Relaxed structures from a DFT study of the reaction O-SiMe2(NMe2)* + HCOOH → O-SiMe2(O2CH)* + HNMe2 (co-reactant's ligand exchange; following O-H* + SiMe2(NMe2)2 → O-SiMe2(NMe2)* + HNMe2; the grafted Si is bonded to one O of the surface) on α-cristobalite SiO2(101) with 4.9 single silanols per nm²

They can include metastable forms and reference structures, such as a clean host or a free molecule. Learned potentials proposed many of the starting structures, and made any amorphous part.

A slab (C3H22O66Si33), relaxed in r2SCAN+rVV10 with the first 40 atoms held:
124
Lattice="12.8567 0 0 -2.0524 12.6918 0 0 0 27.5" pbc="T T F"
H 7.08 2.814 6
H 3.353 5.987 6
H -0.375 9.16 6
H 8.755 12.333 6
H 1.73 0.184 6.474
H 10.859 3.357 6.474
H 7.132 6.53 6.474
H 3.405 9.703 6.474
O 5.86 1.102 7.332
O 2.133 4.275 7.332
O 11.262 7.448 7.332
O 7.535 10.621 7.332
Si 6.589 2.542 7.355
Si 2.862 5.715 7.355
Si -0.866 8.888 7.355
Si 8.264 12.061 7.355
Si 2.254 0.294 7.843
O 9.266 0.518 7.774
Si 11.383 3.467 7.843
O 5.539 3.691 7.774
Si 7.656 6.64 7.843
O 1.812 6.864 7.774
Si 3.929 9.813 7.843
O 10.942 10.037 7.774
O 0 2.816 7.898
O 9.129 5.989 7.898
O 5.402 9.162 7.898
O 1.675 12.335 7.898
Si 5.232 0.017 8.345
O 2.383 1.84 8.29
Si 1.505 3.19 8.345
O 11.512 5.013 8.29
Si 10.634 6.363 8.345
O 7.785 8.186 8.29
Si 6.907 9.536 8.345
O 4.058 11.358 8.29
O 7.806 2.577 8.414
O 4.078 5.75 8.414
O 0.351 8.923 8.414
O 9.48 12.096 8.414
Si 9.108 1.721 8.847
O 10.408 2.678 8.863
Si 5.377 4.89 8.854
O 6.678 5.848 8.864
Si 1.65 8.066 8.856
O 2.955 9.018 8.864
Si 10.778 11.238 8.85
O -0.775 12.191 8.864
O 5.265 0.647 9.827
O 1.533 3.832 9.825
O 10.656 7.013 9.821
O 6.908 10.162 9.833
O 8.938 1.143 10.345
O 5.193 4.296 10.345
O 10.555 10.667 10.344
O 1.451 7.515 10.362
O 0.09 2.17 11.247
O 9.166 5.382 11.232
Si 4.596 0.407 11.271
Si 0.871 3.588 11.27
Si 9.978 6.781 11.261
O 5.469 8.551 11.332
Si 6.26 9.962 11.295
O 1.75 11.689 11.256
O 3.578 1.622 11.58
O -0.148 4.794 11.605
O 8.978 8 11.602
O 5.268 11.194 11.619
Si 9.425 1.394 11.867
Si 5.666 4.516 11.88
Si 1.926 7.711 11.901
Si 11.073 10.867 11.864
O -0.317 10.229 12.038
O 10.883 0.762 12.144
O 7.141 3.913 12.139
O 3.392 7.078 12.121
O 9.554 2.966 12.207
O 5.776 6.087 12.224
O -1.648 12.431 12.245
O 2.047 9.268 12.316
O 5.754 0.446 12.4
Si 12.436 1.119 12.378
O 2.031 3.601 12.4
Si 8.684 4.318 12.361
O 11.137 6.774 12.389
Si 4.933 7.453 12.403
O 7.443 9.998 12.399
Si 1.208 10.647 12.38
Si 3.352 2.728 12.742
Si -0.394 5.919 12.746
O 8.356 0.661 12.829
O 4.618 3.732 12.836
O 0.872 6.917 12.842
Si 8.754 9.121 12.751
O 10.036 10.101 12.844
Si 5.054 12.326 12.757
O 8.917 4.973 13.835
O 1.361 11.39 13.812
O -0.189 1.781 13.85
O 5.089 8.019 13.917
O 3.025 1.972 14.149
H 3.339 1.061 14.232
H 0.719 1.742 14.18
H 9.83 4.949 14.155
O -0.754 5.2 14.165
H 5.984 8.19 14.234
O 8.402 8.413 14.175
O 4.877 11.634 14.193
H -0.34 4.35 14.348
H 8.788 7.55 14.357
H 1.836 10.916 14.518
H 7.624 10.744 15.397
H 7.548 12.507 15.497
O 2.732 9.95 15.7
Si 5.326 11.512 15.75
C 7.158 11.58 15.923
C 3.728 9.382 16.084
O 4.923 9.932 16.224
H 3.732 8.327 16.382
H 6.704 1.054 16.492
H 3.321 12.595 16.659
C 6.449 0.032 16.784
H 7.464 11.531 16.97
H 4.635 12.611 17.844

A slab (C5H29NO66Si33), relaxed in r2SCAN+rVV10 with the first 40 atoms held:
134
Lattice="12.8567 0 0 -2.0524 12.6918 0 0 0 27.5" pbc="T T F"
H 7.08 2.814 6
H 3.353 5.987 6
H -0.375 9.16 6
H 8.755 12.333 6
H 1.73 0.184 6.474
H 10.859 3.357 6.474
H 7.132 6.53 6.474
H 3.405 9.703 6.474
O 5.86 1.102 7.332
O 2.133 4.275 7.332
O 11.262 7.448 7.332
O 7.535 10.621 7.332
Si 6.589 2.542 7.355
Si 2.862 5.715 7.355
Si -0.866 8.888 7.355
Si 8.264 12.061 7.355
Si 2.254 0.295 7.843
O 9.267 0.518 7.773
Si 11.383 3.467 7.843
O 5.539 3.691 7.773
Si 7.656 6.64 7.843
O 1.812 6.864 7.773
Si 3.929 9.813 7.843
O 10.941 10.037 7.773
O 0 2.816 7.898
O 9.129 5.989 7.898
O 5.402 9.162 7.898
O 1.675 12.335 7.898
Si 5.232 0.017 8.345
O 2.383 1.84 8.29
Si 1.505 3.19 8.345
O 11.512 5.013 8.29
Si 10.634 6.363 8.345
O 7.785 8.186 8.29
Si 6.907 9.536 8.345
O 4.058 11.358 8.29
O 7.806 2.577 8.414
O 4.078 5.75 8.414
O 0.351 8.923 8.414
O 9.481 12.096 8.414
Si 9.108 1.722 8.844
Si 10.775 11.237 8.849
O 10.407 2.68 8.863
Si 5.377 4.887 8.852
O 6.677 5.847 8.864
Si 1.651 8.069 8.864
O 2.958 9.018 8.861
O -0.776 12.189 8.865
O 5.28 0.643 9.827
O 1.527 3.828 9.826
O 10.658 7.008 9.822
O 6.9 10.17 9.832
O 8.945 1.141 10.34
O 5.189 4.268 10.334
O 10.523 10.661 10.335
O 1.471 7.557 10.389
O 0.073 2.166 11.248
O 9.156 5.374 11.221
O 1.764 11.644 11.203
Si 4.586 0.373 11.255
Si 0.869 3.579 11.273
Si 9.975 6.77 11.257
O 5.476 8.524 11.298
Si 6.254 9.943 11.291
O 3.558 1.585 11.551
O -0.141 4.792 11.613
O 8.971 7.987 11.596
O 5.248 11.155 11.654
Si 9.422 1.395 11.863
Si 5.648 4.479 11.873
Si 1.916 7.754 11.942
Si 11.056 10.854 11.851
O -0.336 10.211 11.988
O 7.133 3.899 12.14
O 10.872 0.761 12.167
O 9.547 2.965 12.211
O 5.739 6.053 12.201
O 3.386 7.135 12.189
O -1.666 12.418 12.231
O 5.731 0.41 12.402
Si 12.432 1.111 12.38
O 2.031 3.573 12.397
Si 8.673 4.315 12.355
O 11.126 6.759 12.393
Si 4.95 7.445 12.397
O 2.007 9.299 12.41
O 7.437 9.981 12.396
Si 1.164 10.685 12.382
Si 3.342 2.676 12.73
Si 8.748 9.107 12.744
O 8.337 0.662 12.81
O 4.613 3.678 12.826
Si -0.396 5.917 12.751
O 10.027 10.089 12.845
Si 5.041 12.316 12.759
O 0.859 6.925 12.851
O 1.207 11.565 13.721
O 8.908 4.979 13.827
O -0.177 1.763 13.853
O 5.238 8.013 13.89
H 3.205 0.927 14.089
O 3.022 1.882 14.114
H 9.823 4.956 14.143
H 6.171 8.107 14.128
H 0.738 1.735 14.168
O -0.76 5.197 14.169
O 8.386 8.382 14.164
O 4.929 11.679 14.242
H 8.77 7.513 14.326
H -0.337 4.355 14.362
H 1.55 11.358 14.659
H 7.896 12.235 15.149
H 7.499 1.815 15.31
H 4.526 9.39 15.517
H 7.472 10.579 15.568
Si 5.532 12.104 15.699
C 7.309 11.624 15.841
C 7.185 1.159 16.127
O 2.085 11.427 16.071
H 6.111 1.288 16.279
H 0.52 12.64 16.492
C 4.696 9.599 16.569
H 3.497 11.267 16.553
N 4.545 11.053 16.821
H 7.71 11.788 16.843
C 1.542 12.343 16.81
H 5.697 9.27 16.852
H 7.697 1.493 17.031
H 3.959 9.063 17.166
O 4.118 0.179 17.78
C 4.729 11.376 18.256
H 4.47 12.417 18.428
H 5.758 11.168 18.552
H 4.05 10.76 18.844

A slab (C5H29NO66Si33), relaxed in r2SCAN+rVV10 with the first 40 atoms held:
134
Lattice="12.8567 0 0 -2.0524 12.6918 0 0 0 27.5" pbc="T T F"
H 7.08 2.814 6
H 3.353 5.987 6
H -0.375 9.16 6
H 8.755 12.333 6
H 1.73 0.184 6.474
H 10.859 3.357 6.474
H 7.132 6.53 6.474
H 3.405 9.703 6.474
O 5.86 1.102 7.332
O 2.133 4.275 7.332
O 11.262 7.448 7.332
O 7.535 10.621 7.332
Si 6.589 2.542 7.355
Si 2.862 5.715 7.355
Si -0.866 8.888 7.355
Si 8.264 12.061 7.355
Si 2.254 0.295 7.843
O 9.267 0.518 7.773
Si 11.383 3.467 7.843
O 5.539 3.691 7.773
Si 7.656 6.64 7.843
O 1.812 6.864 7.773
Si 3.929 9.813 7.843
O 10.941 10.037 7.773
O 0 2.816 7.898
O 9.129 5.989 7.898
O 5.402 9.162 7.898
O 1.675 12.335 7.898
Si 5.232 0.017 8.345
O 2.383 1.84 8.29
Si 1.505 3.19 8.345
O 11.512 5.013 8.29
Si 10.634 6.363 8.345
O 7.785 8.186 8.29
Si 6.907 9.536 8.345
O 4.058 11.358 8.29
O 7.806 2.577 8.414
O 4.078 5.75 8.414
O 0.351 8.923 8.414
O 9.481 12.096 8.414
Si 9.107 1.722 8.846
O 10.408 2.678 8.863
Si 5.378 4.89 8.853
O 6.679 5.848 8.863
Si 1.65 8.065 8.854
O 2.953 9.02 8.864
Si 10.78 11.238 8.854
O -0.774 12.193 8.864
O 5.255 0.657 9.822
O 1.526 3.831 9.825
O 10.658 7.01 9.82
O 6.893 10.166 9.833
O 8.931 1.146 10.343
O 5.195 4.298 10.346
O 1.452 7.495 10.353
O 10.586 10.674 10.356
O 0.066 2.179 11.248
O 9.157 5.386 11.233
O 1.737 11.686 11.235
Si 4.575 0.411 11.258
Si 0.855 3.594 11.267
Si 9.971 6.786 11.257
O 5.456 8.543 11.319
Si 6.244 9.956 11.295
O 3.551 1.619 11.579
O -0.161 4.804 11.596
O 8.975 8.012 11.581
O 5.245 11.18 11.637
Si 9.404 1.398 11.869
Si 5.66 4.519 11.884
Si 1.925 7.696 11.891
Si 11.061 10.885 11.891
O 3.389 7.072 12.131
O -0.325 10.27 12.13
O 10.86 0.766 12.154
O 9.538 2.968 12.215
O 7.134 3.915 12.153
O 5.77 6.087 12.234
O 2.048 9.262 12.271
O -1.673 12.451 12.268
O 5.724 0.437 12.392
Si 12.41 1.139 12.387
O 2.015 3.608 12.396
Si 8.676 4.326 12.366
O 11.127 6.783 12.389
Si 4.93 7.457 12.411
O 7.429 9.989 12.396
Si 1.222 10.643 12.37
Si 3.334 2.734 12.736
Si -0.406 5.924 12.743
Si 8.74 9.115 12.747
O 8.325 0.664 12.819
O 4.609 3.726 12.829
O 0.862 6.922 12.837
O 10.014 10.108 12.847
Si 5.027 12.321 12.767
O 8.915 4.988 13.837
O 1.448 11.339 13.832
O -0.225 1.82 13.851
O 5.098 8.044 13.912
O 3.004 1.989 14.149
H 3.326 1.086 14.248
H 0.675 1.771 14.202
H 9.828 4.964 14.159
O -0.768 5.198 14.156
H 5.999 8.183 14.226
O 8.395 8.372 14.153
H 2.309 11.173 14.237
O 4.815 11.67 14.22
H -0.369 4.34 14.335
H 8.755 7.491 14.302
H 6.056 1.855 14.797
H 7.819 12 14.88
H 8.56 2.161 15.01
H 7.416 10.382 15.46
C 7.297 11.449 15.665
Si 5.503 11.878 15.727
C 6.059 1.481 15.829
H 5.248 0.757 15.938
C 8.444 1.82 16.045
N 7.34 0.867 16.19
H 9.376 1.365 16.379
H 4.449 9.787 16.437
H 5.844 2.324 16.493
H 7.771 11.66 16.625
H 8.25 2.697 16.669
C 4.502 10.799 16.846
H 3.478 11.161 16.972
H 7.2 0.858 17.846
H 4.959 10.745 17.835
O 7.099 0.989 18.858
O 6.937 12.462 18.877
C 8.114 0.382 19.444
H 8.069 0.498 20.538

A slab (C5H29NO66Si33), relaxed in r2SCAN+rVV10 with the first 40 atoms held:
134
Lattice="12.8567 0 0 -2.0524 12.6918 0 0 0 27.5" pbc="T T F"
H 7.08 2.814 6
H 3.353 5.987 6
H -0.375 9.16 6
H 8.755 12.333 6
H 1.73 0.184 6.474
H 10.859 3.357 6.474
H 7.132 6.53 6.474
H 3.405 9.703 6.474
O 5.86 1.102 7.332
O 2.133 4.275 7.332
O 11.262 7.448 7.332
O 7.535 10.621 7.332
Si 6.589 2.542 7.355
Si 2.862 5.715 7.355
Si -0.866 8.888 7.355
Si 8.264 12.061 7.355
Si 2.254 0.295 7.843
O 9.267 0.518 7.773
Si 11.383 3.467 7.843
O 5.539 3.691 7.773
Si 7.656 6.64 7.843
O 1.812 6.864 7.773
Si 3.929 9.813 7.843
O 10.941 10.037 7.773
O 0 2.816 7.898
O 9.129 5.989 7.898
O 5.402 9.162 7.898
O 1.675 12.335 7.898
Si 5.232 0.017 8.345
O 2.383 1.84 8.29
Si 1.505 3.19 8.345
O 11.512 5.013 8.29
Si 10.634 6.363 8.345
O 7.785 8.186 8.29
Si 6.907 9.536 8.345
O 4.058 11.358 8.29
O 7.806 2.577 8.414
O 4.078 5.75 8.414
O 0.351 8.923 8.414
O 9.481 12.096 8.414
Si 9.107 1.721 8.846
O 10.408 2.677 8.863
Si 5.378 4.89 8.853
O 6.679 5.848 8.864
Si 1.651 8.065 8.854
O 2.953 9.021 8.864
Si 10.781 11.239 8.853
O -0.774 12.194 8.864
O 5.258 0.664 9.818
O 1.53 3.831 9.825
O 10.652 7.005 9.824
O 6.888 10.172 9.831
O 8.927 1.141 10.34
O 5.194 4.293 10.343
O 1.458 7.496 10.355
O 10.591 10.672 10.355
O 0.076 2.175 11.243
O 9.172 5.371 11.248
O 1.76 11.679 11.229
Si 4.584 0.412 11.254
Si 0.862 3.591 11.268
Si 9.978 6.776 11.266
O 5.475 8.529 11.312
Si 6.246 9.952 11.296
O 3.549 1.609 11.579
O -0.154 4.799 11.602
O 8.978 7.996 11.601
O 5.232 11.157 11.659
Si 9.41 1.377 11.865
Si 5.665 4.506 11.879
Si 1.937 7.694 11.892
Si 11.074 10.883 11.888
O 10.871 0.752 12.132
O 7.138 3.898 12.139
O 3.402 7.071 12.131
O -0.31 10.272 12.125
O 9.539 2.946 12.223
O 5.779 6.074 12.231
O 2.059 9.26 12.274
O -1.659 12.448 12.268
O 5.739 0.452 12.382
Si 12.416 1.133 12.378
O 2.022 3.601 12.399
Si 8.68 4.305 12.372
O 11.14 6.781 12.392
Si 4.946 7.447 12.406
O 7.44 9.994 12.387
Si 1.237 10.642 12.367
Si 3.34 2.724 12.738
Si -0.394 5.921 12.748
Si 8.747 9.118 12.748
O 8.347 0.625 12.818
O 4.616 3.714 12.828
O 0.876 6.917 12.838
O 10.029 10.102 12.844
Si 5.023 12.316 12.775
O -0.231 1.815 13.845
O 1.461 11.346 13.826
O 8.901 4.954 13.85
O 5.13 8.037 13.904
H 3.31 1.059 14.229
H 0.665 1.764 14.203
O 3.019 1.976 14.15
H 9.81 4.932 14.182
O -0.752 5.2 14.164
H 6.037 8.161 14.209
O 8.386 8.411 14.169
H 2.342 11.226 14.203
O 4.76 11.689 14.23
H -0.356 4.341 14.343
H 8.789 7.56 14.371
H 6.334 1.905 14.845
H 8.072 1.764 15.175
H 7.609 12.539 15.213
H 7.504 10.781 15.287
C 7.087 1.806 15.64
C 7.172 11.706 15.766
Si 5.323 11.77 15.798
H 7.042 2.707 16.258
H 4.85 9.428 16.258
H 4.722 0.631 16.433
N 6.863 0.619 16.474
H 3.438 10.404 16.635
C 4.529 10.372 16.702
H 7.568 11.716 16.783
C 5.561 0.681 17.141
H 7.89 0.973 17.719
H 5.477 1.626 17.684
H 4.813 10.383 17.754
H 3.417 12.559 17.859
O 8.472 1.319 18.492
O 6.136 11.905 19.231
C 8.637 0.331 19.35
H 9.252 0.646 20.207

A slab (C5H29NO66Si33), relaxed in r2SCAN+rVV10 with the first 40 atoms held:
134
Lattice="12.8567 0 0 -2.0524 12.6918 0 0 0 27.5" pbc="T T F"
H 7.08 2.814 6
H 3.353 5.987 6
H -0.375 9.16 6
H 8.755 12.333 6
H 1.73 0.184 6.474
H 10.859 3.357 6.474
H 7.132 6.53 6.474
H 3.405 9.703 6.474
O 5.86 1.102 7.332
O 2.133 4.275 7.332
O 11.262 7.448 7.332
O 7.535 10.621 7.332
Si 6.589 2.542 7.355
Si 2.862 5.715 7.355
Si -0.866 8.888 7.355
Si 8.264 12.061 7.355
Si 2.254 0.294 7.843
O 9.266 0.518 7.774
Si 11.383 3.467 7.843
O 5.539 3.691 7.774
Si 7.656 6.64 7.843
O 1.812 6.864 7.774
Si 3.929 9.813 7.843
O 10.942 10.037 7.774
O 0 2.816 7.898
O 9.129 5.989 7.898
O 5.402 9.162 7.898
O 1.675 12.335 7.898
Si 5.232 0.017 8.345
O 2.383 1.84 8.29
Si 1.505 3.19 8.345
O 11.512 5.013 8.29
Si 10.634 6.363 8.345
O 7.785 8.186 8.29
Si 6.907 9.536 8.345
O 4.058 11.358 8.29
O 7.806 2.577 8.414
O 4.078 5.75 8.414
O 0.351 8.923 8.414
O 9.48 12.096 8.414
Si 9.099 1.719 8.843
O 10.409 2.668 8.867
Si 5.379 4.89 8.85
O 6.68 5.848 8.865
Si 1.653 8.071 8.86
O 2.958 9.019 8.861
Si 10.775 11.238 8.853
O -0.776 12.191 8.865
O 5.299 0.66 9.818
O 1.522 3.787 9.849
O 10.677 6.992 9.832
O 6.92 10.17 9.828
O 8.84 1.137 10.322
O 5.198 4.29 10.341
O 10.545 10.669 10.346
O 1.482 7.556 10.386
Si 4.627 0.363 11.246
O 9.244 5.305 11.232
O 1.793 11.643 11.169
Si 0.897 3.558 11.316
Si 10.021 6.725 11.277
O 5.529 8.497 11.292
Si 6.292 9.925 11.29
O 0.097 2.157 11.362
O 3.589 1.566 11.562
O 8.995 7.92 11.628
O 5.27 11.12 11.647
O -0.075 4.794 11.67
Si 9.395 1.314 11.826
O 10.845 0.624 11.924
Si 5.707 4.492 11.865
Si 1.962 7.764 11.924
Si 11.071 10.849 11.867
O -0.304 10.235 11.998
O 7.182 3.885 12.097
O 9.574 2.874 12.212
O 5.788 6.053 12.24
O 3.426 7.13 12.159
Si 8.733 4.244 12.349
O -1.678 12.405 12.291
O 5.763 0.391 12.396
Si 12.331 1.053 12.381
O 2.083 3.547 12.429
O 11.169 6.723 12.419
Si 4.987 7.445 12.404
O 2.057 9.313 12.38
O 7.482 9.951 12.383
Si 1.203 10.694 12.358
Si 3.42 2.681 12.71
O 8.36 0.588 12.828
O 4.677 3.681 12.822
Si -0.329 5.934 12.795
Si 8.777 9.064 12.756
O 10.069 10.031 12.843
Si 5.055 12.257 12.777
O 0.915 6.96 12.862
O 1.275 11.552 13.723
O 8.946 4.894 13.83
O 12.22 1.621 13.888
O 5.209 8.038 13.898
H 3.174 0.929 14.086
O 3.202 1.903 14.144
H 9.839 4.82 14.19
O -0.625 5.263 14.248
H 6.123 8.201 14.169
O 8.409 8.363 14.181
O 4.873 11.563 14.212
H 0.065 2.123 14.317
H 8.773 7.487 14.347
H 1.93 11.352 14.5
H 0.051 4.692 14.634
H 2.057 2.619 15.097
H 3.495 9.25 15.057
H 5.421 1.414 15.375
O 1.248 3.058 15.499
H 1.788 9.217 15.53
Si 4.326 11.846 15.733
H 7.137 1.469 15.775
C 2.777 9.602 15.799
N 2.743 11.073 15.82
C 6.191 0.975 16.014
H 5.667 9.992 16.644
H 0.813 11.154 16.643
C 1.136 2.658 16.782
H 3.05 9.19 16.777
H 6.498 11.533 16.838
C 1.807 11.565 16.839
H 1.731 12.651 16.803
C 5.523 11.044 16.897
H 5.945 1.216 17.05
H 0.244 3.105 17.243
O 1.9 1.922 17.334
H 5.183 11.1 17.934
H 2.103 11.265 17.852

A slab (C4H27NO64Si33), relaxed in r2SCAN+rVV10 with the first 40 atoms held:
129
Lattice="12.8567 0 0 -2.0524 12.6918 0 0 0 27.5" pbc="T T F"
H 7.08 2.814 6
H 3.353 5.987 6
H -0.375 9.16 6
H 8.755 12.333 6
H 1.73 0.184 6.474
H 10.859 3.357 6.474
H 7.132 6.53 6.474
H 3.405 9.703 6.474
O 5.86 1.102 7.332
O 2.133 4.275 7.332
O 11.262 7.448 7.332
O 7.535 10.621 7.332
Si 6.589 2.542 7.355
Si 2.862 5.715 7.355
Si -0.866 8.888 7.355
Si 8.264 12.061 7.355
Si 2.254 0.294 7.843
O 9.266 0.518 7.774
Si 11.383 3.467 7.843
O 5.539 3.691 7.774
Si 7.656 6.64 7.843
O 1.812 6.864 7.774
Si 3.929 9.813 7.843
O 10.942 10.037 7.774
O 0 2.816 7.898
O 9.129 5.989 7.898
O 5.402 9.162 7.898
O 1.675 12.335 7.898
Si 5.232 0.017 8.345
O 2.383 1.84 8.29
Si 1.505 3.19 8.345
O 11.512 5.013 8.29
Si 10.634 6.363 8.345
O 7.785 8.186 8.29
Si 6.907 9.536 8.345
O 4.058 11.358 8.29
O 7.806 2.577 8.414
O 4.078 5.75 8.414
O 0.351 8.923 8.414
O 9.48 12.096 8.414
Si 9.108 1.721 8.849
O 10.408 2.678 8.863
Si 5.378 4.891 8.853
O 6.678 5.848 8.863
Si 1.65 8.064 8.854
O 2.952 9.02 8.864
Si 10.78 11.238 8.855
O -0.775 12.194 8.863
O 5.249 0.659 9.822
O 1.526 3.835 9.822
O 10.656 7.014 9.819
O 6.898 10.166 9.832
O 8.935 1.153 10.35
O 5.194 4.298 10.345
O 1.45 7.488 10.35
O 10.594 10.673 10.358
O 0.052 2.193 11.245
O 9.147 5.395 11.226
O 1.721 11.705 11.247
Si 4.567 0.427 11.26
Si 0.845 3.606 11.26
Si 9.964 6.795 11.253
O 5.435 8.562 11.318
Si 6.234 9.97 11.29
O 3.55 1.643 11.577
O -0.17 4.82 11.582
O 8.969 8.023 11.575
O 5.242 11.204 11.608
Si 9.394 1.406 11.881
Si 5.652 4.534 11.882
Si 1.917 7.7 11.887
Si 11.056 10.895 11.896
O 3.379 7.076 12.139
O 10.853 0.785 12.178
O 9.524 2.979 12.222
O 7.124 3.931 12.161
O 5.765 6.105 12.216
O 2.04 9.27 12.248
O -0.332 10.286 12.161
O -1.683 12.464 12.261
O 5.717 0.454 12.394
Si 12.405 1.154 12.389
O 2 3.624 12.394
Si 8.668 4.341 12.365
O 11.116 6.791 12.389
Si 4.92 7.469 12.407
O 7.413 9.995 12.398
Si 1.221 10.651 12.38
Si 3.325 2.757 12.733
Si -0.415 5.932 12.737
Si 8.729 9.123 12.743
O 8.318 0.663 12.826
O 4.596 3.752 12.83
O 0.85 6.933 12.835
O 9.998 10.123 12.846
Si 5.016 12.325 12.759
O 8.912 5.02 13.829
O 1.475 11.32 13.848
O -0.205 1.835 13.851
O 5.094 8.045 13.911
O 2.979 2.018 14.146
H 9.826 4.992 14.148
O -0.772 5.191 14.145
O 8.396 8.371 14.148
H 0.708 1.805 14.17
H 5.996 8.215 14.209
H 2.365 11.195 14.203
O 4.789 11.625 14.187
H 3.365 1.146 14.289
H -0.393 4.319 14.299
H 8.716 7.469 14.261
H 7.765 11.806 14.921
H 8.444 2.454 15.017
H 5.966 2.175 15.087
H 7.229 10.281 15.615
C 7.186 11.365 15.737
Si 5.424 11.94 15.708
H 9.456 1.311 15.914
C 8.507 1.846 15.931
N 7.394 0.925 16.04
C 6.114 1.609 16.019
H 5.291 0.896 16.117
H 4.307 9.912 16.521
H 7.684 11.61 16.678
H 8.521 2.538 16.782
C 4.32 10.959 16.832
H 3.287 11.316 16.817
H 6.033 2.318 16.851
H 4.666 11.006 17.867

A slab (C3H22O66Si33), relaxed in r2SCAN+rVV10 with the first 40 atoms held:
124
Lattice="12.8567 0 0 -2.0524 12.6918 0 0 0 27.5" pbc="T T F"
H 7.08 2.814 6
H 3.353 5.987 6
H -0.375 9.16 6
H 8.755 12.333 6
H 1.73 0.184 6.474
H 10.859 3.357 6.474
H 7.132 6.53 6.474
H 3.405 9.703 6.474
O 5.86 1.102 7.332
O 2.133 4.275 7.332
O 11.262 7.448 7.332
O 7.535 10.621 7.332
Si 6.589 2.542 7.355
Si 2.862 5.715 7.355
Si -0.866 8.888 7.355
Si 8.264 12.061 7.355
Si 2.254 0.294 7.843
O 9.266 0.518 7.774
Si 11.383 3.467 7.843
O 5.539 3.691 7.774
Si 7.656 6.64 7.843
O 1.812 6.864 7.774
Si 3.929 9.813 7.843
O 10.942 10.037 7.774
O 0 2.816 7.898
O 9.129 5.989 7.898
O 5.402 9.162 7.898
O 1.675 12.335 7.898
Si 5.232 0.017 8.345
O 2.383 1.84 8.29
Si 1.505 3.19 8.345
O 11.512 5.013 8.29
Si 10.634 6.363 8.345
O 7.785 8.186 8.29
Si 6.907 9.536 8.345
O 4.058 11.358 8.29
O 7.806 2.577 8.414
O 4.078 5.75 8.414
O 0.351 8.923 8.414
O 9.48 12.096 8.414
Si 9.109 1.721 8.851
O 10.408 2.679 8.863
Si 5.378 4.89 8.851
O 6.678 5.849 8.863
Si 1.651 8.065 8.857
O 2.952 9.022 8.863
Si 10.776 11.237 8.851
O -0.774 12.189 8.866
O 5.219 0.642 9.837
O 1.527 3.852 9.811
O 10.661 7.019 9.817
O 6.929 10.168 9.827
O 5.202 4.287 10.34
O 10.542 10.664 10.341
O 8.947 1.154 10.356
O 1.476 7.494 10.359
O 0.115 2.175 11.242
O 9.173 5.387 11.223
Si 4.589 0.447 11.31
Si 0.863 3.611 11.255
Si 9.979 6.791 11.254
O 5.425 8.59 11.297
Si 6.252 9.98 11.275
O 1.753 11.727 11.372
O -0.179 4.802 11.581
O 8.97 8.006 11.585
O 5.284 11.237 11.563
O 3.595 1.671 11.662
Si 9.44 1.404 11.88
Si 5.68 4.548 11.866
Si 1.933 7.71 11.902
Si 11.059 10.861 11.863
O -0.34 10.202 12.028
O 7.147 3.935 12.149
O 10.903 0.789 12.156
O 9.552 2.976 12.224
O 5.804 6.128 12.156
O 3.402 7.098 12.171
O -1.649 12.425 12.234
O 2.036 9.272 12.285
O 5.785 0.483 12.404
Si 12.464 1.128 12.378
O 2.028 3.674 12.37
Si 8.691 4.334 12.363
O 11.132 6.791 12.389
Si 4.952 7.48 12.387
O 7.418 9.989 12.398
Si 1.169 10.63 12.42
Si -0.402 5.923 12.732
Si 8.736 9.118 12.739
Si 5.073 12.334 12.731
O 8.38 0.655 12.845
Si 3.342 2.824 12.78
O 4.628 3.809 12.848
O 0.871 6.911 12.832
O 10.01 10.107 12.843
O -0.136 1.794 13.843
O 8.931 5.009 13.83
O 5.214 8.036 13.891
O 1.166 11.197 13.93
H 9.847 4.981 14.144
O -0.762 5.191 14.145
H 6.145 8.119 14.142
O 4.868 11.564 14.124
H 0.783 1.778 14.154
O 2.946 2.201 14.219
O 8.381 8.377 14.151
H -0.356 4.334 14.316
H 8.754 7.5 14.293
H 1.863 11.765 14.282
H 3.558 1.596 14.683
O 4.681 0.469 15.392
Si 4.964 11.292 15.716
H 3.993 9.071 15.795
H 7.094 10.089 15.781
H 7.34 11.83 15.914
H 2.728 10.288 15.951
C 5.559 0.808 16.168
C 6.703 11.003 16.235
C 3.743 10.029 16.255
O 6.616 0.102 16.467
H 5.53 1.77 16.695
H 3.76 9.907 17.34
H 6.789 10.906 17.319
